Relaxed structures from a DFT study of Bi on Mo's site at the 1/2⟨111⟩ screw dislocation in Mo (Im-3m)

They can include metastable forms and reference structures, such as a clean host or a free molecule. Learned potentials proposed many of the starting structures, and made any amorphous part.

The defect in the dipole's cell (BiMo692), relaxed in PBEsol with the first 510 atoms held:
693
Lattice="26.8772 -24.396 1.3538 26.8772 24.396 -1.3538 0 0 8.1315" pbc="T T T"
Mo 27.551 21.079 -1.038
Mo 14.741 12.197 -0.55
Mo 18.612 9.994 -0.378
Mo 18.611 14.401 -0.379
Mo 18.619 5.584 -0.28
Mo 22.465 7.778 -0.258
Mo 26.304 9.98 -0.275
Mo 22.466 12.197 -0.3
Mo 26.304 14.414 -0.275
Mo 22.464 16.616 -0.258
Mo 30.125 16.645 -0.294
Mo 30.104 3.303 -0.164
Mo 26.291 5.543 -0.197
Mo 26.291 18.851 -0.195
Mo 30.104 21.093 -0.162
Mo 18.591 1.157 -0.052
Mo 9.552 3.385 -0.087
Mo 22.445 3.35 -0.132
Mo 26.25 1.105 -0.048
Mo 26.25 23.29 -0.046
Mo 9.573 7.785 0.066
Mo 33.864 -3.379 0.217
Mo 18.54 -3.298 0.217
Mo 37.721 -1.165 0.218
Mo 14.756 -1.093 0.219
Mo 46.767 -3.369 0.291
Mo 13.46 5.582 0.335
Mo 13.452 9.99 0.295
Mo 42.921 -1.168 0.367
Mo 4.481 -1.073 0.375
Mo 50.574 -1.123 0.409
Mo 46.715 1.072 0.525
Mo 8.275 1.167 0.533
Mo 17.328 7.789 0.514
Mo 17.321 12.197 0.467
Mo 37.745 -9.991 0.606
Mo 37.737 -5.582 0.565
Mo 4.43 3.369 0.609
Mo 21.183 9.991 0.593
Mo 25.027 12.197 0.622
Mo 21.183 14.403 0.593
Mo 28.854 14.42 0.602
Mo 13.476 1.164 0.683
Mo 17.332 3.379 0.684
Mo 28.844 5.531 0.683
Mo 21.181 5.573 0.682
Mo 25.023 7.767 0.661
Mo 25.022 16.627 0.661
Mo 21.18 18.821 0.681
Mo 28.843 18.864 0.685
Mo 41.624 -7.786 0.834
Mo 10.882 -3.336 0.824
Mo 28.804 1.088 0.845
Mo 24.998 3.333 0.777
Mo 8.274 5.585 0.841
Mo 24.997 21.062 0.779
Mo 24.946 -1.106 0.948
Mo 21.143 1.14 0.86
Mo 28.752 -3.35 1.032
Mo 41.644 -3.385 0.987
Mo 32.605 -1.158 0.952
Mo 17.288 -1.068 1.019
Mo 24.905 -18.852 1.096
Mo 45.495 -5.585 1.072
Mo 24.905 -5.544 1.097
Mo 21.092 -3.304 1.065
Mo 12.16 3.405 1.129
Mo 12.16 7.783 1.13
Mo 32.578 -18.811 1.182
Mo 28.732 -16.617 1.158
Mo 24.893 -14.415 1.175
Mo 28.731 -12.198 1.2
Mo 24.893 -9.98 1.175
Mo 21.071 -7.75 1.196
Mo 28.732 -7.779 1.159
Mo 32.578 -5.584 1.18
Mo 49.321 -3.351 1.222
Mo 7.031 -1.067 1.238
Mo 32.585 -14.402 1.279
Mo 32.585 -9.994 1.279
Mo 36.428 -3.385 1.264
Mo 45.468 -1.158 1.301
Mo 16.033 9.992 1.327
Mo 16.033 14.403 1.326
Mo 36.455 -12.198 1.45
Mo 36.449 -7.785 1.418
Mo 13.438 -3.337 1.432
Mo 3.176 1.141 1.397
Mo 49.269 1.088 1.41
Mo 16.046 5.584 1.418
Mo 19.9 7.787 1.502
Mo 23.747 9.985 1.53
Mo 19.897 12.197 1.456
Mo 27.58 12.197 1.513
Mo 23.747 14.409 1.53
Mo 19.899 16.607 1.502
Mo 31.394 18.871 1.538
Mo 40.328 -9.991 1.648
Mo 10.846 1.166 1.581
Mo 6.988 3.379 1.576
Mo 19.891 3.368 1.649
Mo 23.737 5.558 1.61
Mo 27.576 7.757 1.552
Mo 27.576 16.637 1.553
Mo 23.736 18.836 1.611
Mo 40.336 -5.583 1.687
Mo 31.358 1.073 1.729
Mo 16.045 1.166 1.726
Mo 27.551 3.316 1.671
Mo 27.551 21.079 1.672
Mo 27.5 -23.273 1.845
Mo 27.5 -1.123 1.845
Mo 23.697 1.122 1.766
Mo 23.645 -21.079 1.938
Mo 44.204 -7.79 1.866
Mo 23.645 -3.317 1.94
Mo 35.151 -1.167 1.885
Mo 19.838 -1.074 1.882
Mo 10.861 5.582 1.923
Mo 27.46 -18.837 2
Mo 27.46 -5.559 2.001
Mo 31.305 -3.369 1.962
Mo 44.208 -3.379 2.035
Mo 5.78 -3.297 2.04
Mo 40.35 -1.167 2.029
Mo 9.564 -1.092 2.039
Mo 23.621 -16.638 2.058
Mo 31.297 -16.608 2.109
Mo 27.449 -14.409 2.081
Mo 23.616 -12.198 2.098
Mo 27.449 -9.986 2.081
Mo 23.62 -7.758 2.059
Mo 31.297 -7.788 2.109
Mo 19.802 -5.525 2.075
Mo 15.989 -3.308 2.129
Mo 31.3 -12.198 2.155
Mo 35.15 -5.585 2.193
Mo 1.927 -1.089 2.201
Mo 48.02 -1.142 2.214
Mo 14.747 7.785 2.193
Mo 14.741 12.197 2.161
Mo 35.164 -14.403 2.285
Mo 35.163 -9.993 2.284
Mo 51.823 1.105 2.303
Mo 5.729 1.157 2.31
Mo 14.768 3.384 2.347
Mo 18.612 9.994 2.332
Mo 18.611 14.401 2.332
Mo 47.969 3.303 2.419
Mo 18.619 5.584 2.431
Mo 26.304 9.98 2.436
Mo 22.466 12.197 2.411
Mo 26.304 14.414 2.436
Mo 30.125 16.645 2.417
Mo 39.037 -12.198 2.483
Mo 39.036 -7.784 2.481
Mo 39.037 -3.406 2.482
Mo 12.159 -1.109 2.486
Mo 30.104 3.303 2.546
Mo 26.291 5.543 2.514
Mo 22.465 7.778 2.452
Mo 22.464 16.616 2.452
Mo 26.291 18.851 2.515
Mo 30.104 21.093 2.549
Mo 9.552 3.385 2.624
Mo 22.445 3.35 2.579
Mo 26.25 1.105 2.663
Mo 18.591 1.157 2.659
Mo 26.25 23.29 2.665
Mo 26.199 -21.062 2.832
Mo 42.922 -5.586 2.769
Mo 8.331 -3.307 2.838
Mo 26.198 -3.333 2.834
Mo 22.392 -1.089 2.766
Mo 30.053 -1.141 2.751
Mo 9.573 7.785 2.777
Mo 22.353 -18.865 2.926
Mo 30.016 -18.822 2.929
Mo 26.174 -16.628 2.949
Mo 26.174 -7.768 2.95
Mo 30.016 -5.574 2.929
Mo 22.352 -5.531 2.928
Mo 33.864 -3.379 2.928
Mo 18.54 -3.298 2.928
Mo 37.721 -1.165 2.929
Mo 14.756 -1.093 2.93
Mo 30.013 -14.404 3.018
Mo 26.17 -12.198 2.989
Mo 22.342 -9.975 3.01
Mo 30.013 -9.992 3.018
Mo 46.767 -3.369 3.001
Mo 13.46 5.582 3.046
Mo 13.452 9.99 3.005
Mo 33.869 -16.606 3.099
Mo 33.875 -12.198 3.144
Mo 33.869 -7.79 3.097
Mo 42.921 -1.168 3.078
Mo 4.481 -1.073 3.086
Mo 50.574 -1.123 3.12
Mo 46.715 1.072 3.236
Mo 8.275 1.167 3.243
Mo 17.328 7.789 3.224
Mo 17.321 12.197 3.178
Mo 37.745 -14.406 3.317
Mo 37.745 -9.991 3.316
Mo 37.737 -5.582 3.276
Mo 4.43 3.369 3.32
Mo 21.183 9.991 3.303
Mo 25.027 12.197 3.332
Mo 21.183 14.403 3.303
Mo 28.854 14.42 3.313
Mo 13.476 1.164 3.394
Mo 17.332 3.379 3.394
Mo 28.844 5.531 3.393
Mo 21.181 5.573 3.393
Mo 25.023 7.767 3.371
Mo 25.022 16.627 3.372
Mo 21.18 18.821 3.392
Mo 28.844 18.864 3.396
Mo 41.624 -7.786 3.545
Mo 10.882 -3.336 3.535
Mo 24.998 3.333 3.488
Mo 24.997 21.062 3.489
Mo 21.143 1.14 3.571
Mo 28.804 1.088 3.556
Mo 8.274 5.585 3.552
Mo 28.753 -21.045 3.743
Mo 28.752 -3.35 3.743
Mo 41.644 -3.385 3.697
Mo 32.605 -1.158 3.663
Mo 17.288 -1.068 3.73
Mo 24.946 -1.106 3.658
Mo 24.905 -18.852 3.806
Mo 45.495 -5.585 3.782
Mo 24.905 -5.544 3.808
Mo 21.092 -3.304 3.775
Mo 12.16 3.405 3.839
Mo 12.16 7.783 3.84
Mo 32.578 -18.811 3.893
Mo 28.732 -16.617 3.869
Mo 24.893 -14.415 3.885
Mo 28.731 -12.198 3.911
Mo 24.893 -9.98 3.886
Mo 21.071 -7.75 3.906
Mo 28.732 -7.779 3.869
Mo 32.578 -5.584 3.891
Mo 49.321 -3.351 3.932
Mo 7.031 -1.067 3.949
Mo 32.585 -14.402 3.989
Mo 32.585 -9.994 3.989
Mo 36.429 -3.385 3.975
Mo 45.468 -1.158 4.011
Mo 16.033 9.992 4.037
Mo 16.033 14.403 4.036
Mo 36.449 -7.785 4.129
Mo 13.438 -3.337 4.143
Mo 3.176 1.141 4.108
Mo 49.269 1.088 4.12
Mo 16.046 5.584 4.129
Mo 36.455 -12.198 4.161
Mo 19.9 7.787 4.213
Mo 23.747 9.985 4.24
Mo 19.897 12.197 4.166
Mo 27.58 12.197 4.223
Mo 23.747 14.409 4.24
Mo 19.899 16.607 4.212
Mo 31.394 18.871 4.248
Mo 10.846 1.166 4.292
Mo 6.988 3.379 4.286
Mo 23.737 5.558 4.321
Mo 27.576 7.757 4.262
Mo 27.576 16.637 4.264
Mo 23.736 18.836 4.321
Mo 40.328 -9.991 4.359
Mo 40.336 -5.583 4.398
Mo 31.358 1.073 4.439
Mo 16.045 1.166 4.437
Mo 27.551 3.316 4.381
Mo 19.891 3.368 4.359
Mo 27.551 21.079 4.383
Mo 23.697 1.122 4.476
Mo 27.5 -23.273 4.556
Mo 23.645 -21.079 4.649
Mo 44.204 -7.79 4.576
Mo 35.151 -1.167 4.596
Mo 19.838 -1.074 4.593
Mo 27.5 -1.123 4.556
Mo 10.861 5.582 4.634
Mo 27.46 -18.837 4.71
Mo 27.46 -5.559 4.711
Mo 31.305 -3.369 4.673
Mo 44.209 -3.379 4.746
Mo 23.645 -3.317 4.651
Mo 40.351 -1.167 4.739
Mo 9.564 -1.092 4.749
Mo 23.621 -16.638 4.768
Mo 31.297 -16.608 4.82
Mo 27.449 -14.409 4.792
Mo 23.616 -12.198 4.809
Mo 27.449 -9.986 4.792
Mo 23.62 -7.758 4.77
Mo 31.297 -7.788 4.819
Mo 19.802 -5.525 4.785
Mo 5.78 -3.298 4.751
Mo 15.989 -3.308 4.839
Mo 31.3 -12.198 4.865
Mo 35.15 -5.585 4.903
Mo 1.927 -1.089 4.911
Mo 48.02 -1.142 4.924
Mo 14.747 7.785 4.903
Mo 14.741 12.197 4.871
Mo 35.164 -14.403 4.996
Mo 35.163 -9.993 4.995
Mo 51.823 1.105 5.013
Mo 5.729 1.157 5.021
Mo 18.612 9.994 5.043
Mo 18.611 14.401 5.042
Mo 47.969 3.303 5.129
Mo 14.768 3.384 5.058
Mo 18.619 5.584 5.141
Mo 26.304 9.98 5.146
Mo 22.466 12.197 5.121
Mo 26.304 14.414 5.146
Mo 30.125 16.645 5.127
Mo 39.037 -12.198 5.193
Mo 39.036 -7.784 5.192
Mo 39.037 -3.406 5.193
Mo 12.159 -1.109 5.196
Mo 26.291 5.543 5.224
Mo 22.465 7.778 5.163
Mo 22.464 16.616 5.163
Mo 26.291 18.851 5.226
Mo 30.104 3.303 5.257
Mo 9.552 3.385 5.334
Mo 22.445 3.35 5.289
Mo 30.104 21.093 5.259
Mo 26.25 1.105 5.373
Mo 18.591 1.157 5.369
Mo 26.25 23.29 5.375
Mo 26.199 -21.062 5.543
Mo 42.922 -5.586 5.48
Mo 8.331 -3.307 5.549
Mo 26.198 -3.333 5.544
Mo 22.392 -1.089 5.476
Mo 30.053 -1.141 5.462
Mo 9.573 7.785 5.487
Mo 22.353 -18.865 5.636
Mo 30.016 -18.822 5.64
Mo 30.016 -5.574 5.639
Mo 22.352 -5.531 5.639
Mo 33.864 -3.379 5.638
Mo 18.54 -3.298 5.638
Mo 37.721 -1.164 5.639
Mo 14.756 -1.093 5.64
Mo 26.174 -16.628 5.66
Mo 30.013 -14.404 5.729
Mo 26.17 -12.198 5.7
Mo 22.342 -9.975 5.72
Mo 30.013 -9.992 5.729
Mo 26.174 -7.768 5.661
Mo 46.767 -3.369 5.712
Mo 13.452 9.99 5.716
Mo 33.869 -16.606 5.809
Mo 33.869 -7.79 5.808
Mo 42.921 -1.168 5.788
Mo 4.481 -1.073 5.796
Mo 50.574 -1.123 5.83
Mo 13.46 5.582 5.756
Mo 33.875 -12.198 5.854
Mo 46.715 1.072 5.946
Mo 17.328 7.789 5.935
Mo 17.321 12.197 5.888
Mo 37.745 -14.406 6.027
Mo 37.745 -9.991 6.027
Mo 37.737 -5.582 5.986
Mo 8.275 1.167 5.954
Mo 4.43 3.369 6.03
Mo 21.183 9.991 6.014
Mo 25.027 12.197 6.043
Mo 21.183 14.403 6.014
Mo 28.854 14.42 6.024
Mo 13.476 1.164 6.105
Mo 17.332 3.379 6.105
Mo 28.844 5.531 6.104
Mo 21.181 5.573 6.103
Mo 25.023 7.767 6.082
Mo 25.022 16.627 6.083
Mo 21.18 18.821 6.103
Mo 28.844 18.864 6.107
Mo 10.882 -3.336 6.245
Mo 24.998 3.333 6.198
Mo 24.997 21.062 6.2
Mo 41.624 -7.786 6.255
Mo 21.143 1.14 6.281
Mo 28.804 1.088 6.266
Mo 8.274 5.585 6.262
Mo 41.644 -3.385 6.408
Mo 32.605 -1.158 6.374
Mo 17.288 -1.068 6.44
Mo 24.946 -1.106 6.369
Mo 28.753 -21.045 6.454
Mo 24.905 -18.852 6.517
Mo 45.495 -5.585 6.493
Mo 24.905 -5.544 6.518
Mo 28.752 -3.35 6.453
Mo 21.092 -3.304 6.486
Mo 32.578 -18.811 6.603
Mo 28.732 -16.617 6.579
Mo 24.893 -14.415 6.596
Mo 28.731 -12.198 6.621
Mo 24.893 -9.98 6.596
Mo 21.071 -7.75 6.617
Mo 28.732 -7.779 6.58
Mo 32.578 -5.584 6.601
Mo 49.321 -3.351 6.643
Mo 12.16 3.405 6.55
Mo 12.16 7.783 6.551
Mo 32.585 -14.402 6.7
Mo 32.585 -9.994 6.7
Mo 36.428 -3.385 6.685
Mo 45.468 -1.158 6.722
Mo 7.031 -1.067 6.659
Mo 16.033 9.992 6.748
Mo 16.033 14.403 6.747
Mo 36.449 -7.785 6.839
Mo 3.176 1.141 6.819
Mo 49.269 1.088 6.83
Mo 16.046 5.584 6.839
Mo 36.455 -12.198 6.871
Mo 13.438 -3.337 6.854
Mo 19.9 7.787 6.924
Mo 19.897 12.197 6.877
Mo 27.58 12.197 6.934
Mo 19.899 16.607 6.923
Mo 10.846 1.166 7.003
Mo 6.988 3.379 6.997
Mo 23.737 5.558 7.032
Mo 27.576 7.757 6.973
Mo 23.747 9.985 6.951
Mo 23.747 14.409 6.951
Mo 27.576 16.637 6.974
Mo 23.736 18.836 7.032
Mo 31.394 18.871 6.959
Mo 40.328 -9.991 7.069
Mo 40.336 -5.583 7.108
Mo 31.358 1.073 7.149
Mo 16.045 1.166 7.148
Mo 27.551 3.316 7.092
Mo 19.891 3.368 7.07
Mo 23.697 1.122 7.187
Mo 27.5 -23.273 7.266
Mo 44.204 -7.79 7.287
Mo 35.152 -1.167 7.306
Mo 19.838 -1.074 7.304
Mo 27.5 -1.123 7.266
Mo 10.861 5.582 7.345
Mo 23.645 -21.079 7.359
Mo 27.46 -18.837 7.421
Mo 27.46 -5.559 7.421
Mo 31.305 -3.369 7.383
Mo 23.645 -3.317 7.361
Mo 40.351 -1.167 7.449
Mo 23.621 -16.638 7.479
Mo 31.297 -16.608 7.53
Mo 27.449 -14.409 7.502
Mo 23.616 -12.198 7.519
Mo 27.449 -9.986 7.502
Mo 23.62 -7.758 7.48
Mo 31.297 -7.788 7.529
Mo 19.802 -5.525 7.496
Mo 44.209 -3.379 7.457
Mo 5.78 -3.297 7.462
Mo 15.989 -3.308 7.55
Mo 9.564 -1.092 7.46
Mo 31.3 -12.198 7.575
Mo 35.15 -5.585 7.614
Mo 1.927 -1.089 7.622
Mo 48.02 -1.142 7.634
Mo 14.747 7.785 7.614
Mo 35.164 -14.403 7.705
Mo 35.163 -9.993 7.705
Mo 51.823 1.105 7.724
Mo 5.729 1.157 7.732
Mo 47.969 3.303 7.84
Mo 14.768 3.384 7.769
Mo 39.037 -12.198 7.903
Mo 39.036 -7.784 7.902
Mo 39.037 -3.406 7.904
Mo 12.159 -1.109 7.907
Mo 42.922 -5.586 8.191
Mo 22.392 -1.089 8.187
Mo 30.053 -1.141 8.172
Mo 26.199 -21.062 8.253
Mo 22.353 -18.865 8.346
Mo 30.016 -5.574 8.349
Mo 22.352 -5.531 8.349
Mo 8.33 -3.307 8.26
Mo 26.198 -3.333 8.254
Mo 30.016 -18.822 8.35
Mo 26.174 -16.628 8.37
Mo 30.013 -14.404 8.439
Mo 26.17 -12.198 8.41
Mo 22.342 -9.975 8.43
Mo 30.013 -9.992 8.439
Mo 26.174 -7.768 8.371
Mo 33.869 -16.606 8.519
Mo 33.869 -7.79 8.518
Mo 33.875 -12.198 8.564
Mo 37.745 -14.406 8.737
Mo 28.753 -21.045 9.164
Mo 37.706 12.258 -0.571
Mo 33.915 9.975 -0.428
Mo 33.938 14.424 -0.438
Mo 30.12 7.749 -0.292
Mo 30.123 12.198 -0.333
Mo 44.135 5.521 -0.1
Mo 40.317 3.33 0.075
Mo 40.309 7.764 0.145
Mo 36.481 5.534 0.418
Mo 36.447 9.981 0.388
Mo 36.481 14.423 0.357
Mo 14.708 -5.543 0.491
Mo 32.661 7.747 0.546
Mo 32.661 12.2 0.503
Mo 32.67 16.649 0.541
Mo 28.85 9.975 0.605
Mo 36.439 1.087 0.687
Mo 32.655 3.294 0.686
Mo 46.683 5.523 0.716
Mo 10.886 -7.768 0.751
Mo 42.868 3.302 0.77
Mo 42.867 7.747 0.913
Mo 7.064 -5.524 0.997
Mo 39.037 1.106 1.126
Mo 39.036 5.54 1.133
Mo 21.078 -16.648 1.19
Mo 21.075 -12.196 1.234
Mo 39.015 9.986 1.208
Mo 17.28 -14.42 1.336
Mo 17.257 -9.973 1.341
Mo 17.254 -5.527 1.258
Mo 35.194 12.206 1.322
Mo 35.213 16.646 1.342
Mo 35.194 7.748 1.356
Mo 13.434 -12.194 1.515
Mo 13.434 -7.767 1.506
Mo 35.204 3.299 1.49
Mo 31.392 5.521 1.54
Mo 31.39 9.973 1.454
Mo 31.398 14.425 1.453
Mo 41.634 1.085 1.565
Mo 45.42 3.293 1.566
Mo 9.612 -5.541 1.764
Mo 41.582 5.544 1.835
Mo 41.609 9.98 1.894
Mo 37.747 7.752 2.127
Mo 37.747 12.214 2.11
Mo 19.813 -14.423 2.16
Mo 19.799 -9.972 2.161
Mo 37.756 3.332 2.179
Mo 15.993 -12.19 2.302
Mo 15.981 -7.756 2.274
Mo 33.938 9.976 2.275
Mo 33.943 14.424 2.27
Mo 44.166 1.065 2.371
Mo 33.942 5.521 2.355
Mo 30.119 7.747 2.417
Mo 30.121 12.201 2.375
Mo 12.16 -9.974 2.487
Mo 12.16 -5.554 2.484
Mo 33.908 1.066 2.594
Mo 44.131 5.522 2.611
Mo 40.318 3.332 2.786
Mo 40.327 7.752 2.841
Mo 22.345 -14.42 3.005
Mo 18.533 -16.647 3.064
Mo 18.533 -12.198 3.108
Mo 18.528 -7.747 3.07
Mo 36.492 5.545 3.132
Mo 36.465 9.981 3.075
Mo 36.491 14.412 3.071
Mo 14.707 -5.54 3.2
Mo 32.664 12.198 3.214
Mo 14.706 -9.985 3.252
Mo 32.664 7.749 3.256
Mo 28.852 9.975 3.316
Mo 32.668 16.649 3.253
Mo 36.44 1.086 3.4
Mo 32.653 3.294 3.398
Mo 46.683 5.522 3.425
Mo 10.884 -7.768 3.458
Mo 42.87 3.299 3.475
Mo 42.88 7.748 3.611
Mo 7.066 -5.527 3.707
Mo 39.039 1.105 3.833
Mo 39.037 5.54 3.835
Mo 39.059 9.985 3.761
Mo 21.078 -16.649 3.903
Mo 21.075 -12.195 3.947
Mo 17.258 -14.42 4.046
Mo 17.253 -5.527 3.97
Mo 35.204 12.207 4.021
Mo 35.216 16.641 4.049
Mo 17.253 -9.972 4.053
Mo 35.206 7.748 4.055
Mo 13.449 -12.182 4.212
Mo 13.436 -7.769 4.218
Mo 35.206 3.303 4.196
Mo 31.391 5.522 4.249
Mo 31.383 9.973 4.161
Mo 31.398 14.424 4.162
Mo 41.635 1.086 4.277
Mo 45.419 3.294 4.279
Mo 9.613 -5.539 4.477
Mo 41.592 5.534 4.549
Mo 41.627 9.98 4.581
Mo 37.765 7.765 4.822
Mo 37.761 12.202 4.807
Mo 19.806 -14.423 4.867
Mo 19.799 -9.971 4.87
Mo 37.758 3.33 4.89
Mo 16.003 -12.191 5
Mo 15.984 -7.751 4.981
Mo 33.917 9.976 4.986
Mo 33.939 14.424 4.982
Mo 44.168 1.063 5.081
Mo 33.939 5.522 5.066
Mo 30.119 7.748 5.129
Mo 30.121 12.199 5.088
Mo 12.16 -9.973 5.188
Mo 12.161 -5.554 5.192
Mo 33.907 1.065 5.305
Mo 44.137 5.522 5.319
Mo 40.317 3.331 5.493
Mo 40.369 7.706 5.518
Mo 22.346 -14.42 5.716
Mo 18.536 -16.649 5.775
Mo 18.535 -12.195 5.819
Mo 18.526 -7.748 5.782
Mo 36.483 5.531 5.834
Mo 36.387 9.98 5.771
Mo 36.482 14.425 5.772
Mo 14.708 -5.542 5.912
Mo 32.662 12.199 5.922
Mo 14.716 -9.973 5.965
Mo 32.662 7.747 5.964
Mo 28.847 9.975 6.026
Mo 32.67 16.649 5.962
Mo 36.439 1.089 6.109
Mo 32.655 3.294 6.107
Mo 46.684 5.522 6.137
Mo 10.885 -7.766 6.171
Mo 42.867 3.305 6.189
Mo 42.885 7.746 6.329
Mo 7.066 -5.527 6.419
Mo 39.038 1.105 6.545
Mo 39.037 5.536 6.549
Mo 21.077 -16.647 6.612
Bi 39.037 9.978 6.55
Mo 17.282 -14.421 6.75
Mo 21.074 -12.197 6.655
Mo 17.256 -5.524 6.679
Mo 35.188 12.208 6.737
Mo 17.258 -9.972 6.761
Mo 35.188 7.746 6.771
Mo 35.217 16.639 6.76
Mo 13.489 -12.138 6.893
Mo 13.433 -7.768 6.926
Mo 35.207 3.305 6.907
Mo 31.39 9.973 6.873
Mo 31.397 14.425 6.873
Mo 41.635 1.088 6.987
Mo 45.419 3.294 6.989
Mo 31.39 5.522 6.96
Mo 9.613 -5.542 7.186
Mo 41.591 5.53 7.264
Mo 41.687 9.98 7.329
Mo 19.806 -14.423 7.579
Mo 19.8 -9.971 7.581
Mo 37.757 3.332 7.603
Mo 37.704 7.707 7.58
Mo 16.008 -12.188 7.716
Mo 15.98 -7.758 7.694
Mo 44.166 1.065 7.791
Mo 33.937 5.521 7.779
Mo 12.16 -9.971 7.904
Mo 12.16 -5.553 7.904
Mo 33.906 1.063 8.015
Mo 22.35 -14.42 8.426
Mo 18.535 -16.649 8.488
Mo 18.535 -12.196 8.532
Mo 18.526 -7.748 8.493
Mo 14.714 -9.971 8.682
